Relaxed crystal structures

Ti3O2 (R-3c), relaxed in r2SCAN:
{"group": "R-3c", "cell": {"a": 5.093, "c": 14.827}, "sites": [["Ti", "18e", 0.3306, 0, 0.25], ["O", "12c", 0, 0, 0.1625]]}

Ac3Rh2 (R-3c), relaxed in r2SCAN:
{"group": "R-3c", "cell": {"a": 7.44, "c": 20.627}, "sites": [["Ac", "18e", 0.3291, 0, 0.25], ["Rh", "12c", 0, 0, 0.1673]]}

Ac (P63/mmc), no spin, relaxed in r2SCAN:
{"group": "P6_3/mmc", "cell": {"a": 4.07, "c": 6.461}, "sites": [["Ac", "2c", "1/3", "2/3", 0.25]]}

Ca3As2 (R-3c), relaxed in r2SCAN:
{"group": "R-3c", "cell": {"a": 7.466, "c": 19.316}, "sites": [["Ca", "18e", 0.2905, 0, 0.25], ["As", "12c", 0, 0, 0.1432]]}

Pt2Tl3 (R-3c), relaxed in r2SCAN:
{"group": "R-3c", "cell": {"a": 6.965, "c": 17.759}, "sites": [["Pt", "12c", 0, 0, 0.1728], ["Tl", "18e", 0.3583, 0, 0.25]]}

Rh2Te3 (R-3c), relaxed in r2SCAN:
{"group": "R-3c", "cell": {"a": 6.778, "c": 17.481}, "sites": [["Rh", "12c", 0, 0, 0.1489], ["Te", "18e", 0.3021, 0, 0.25]]}
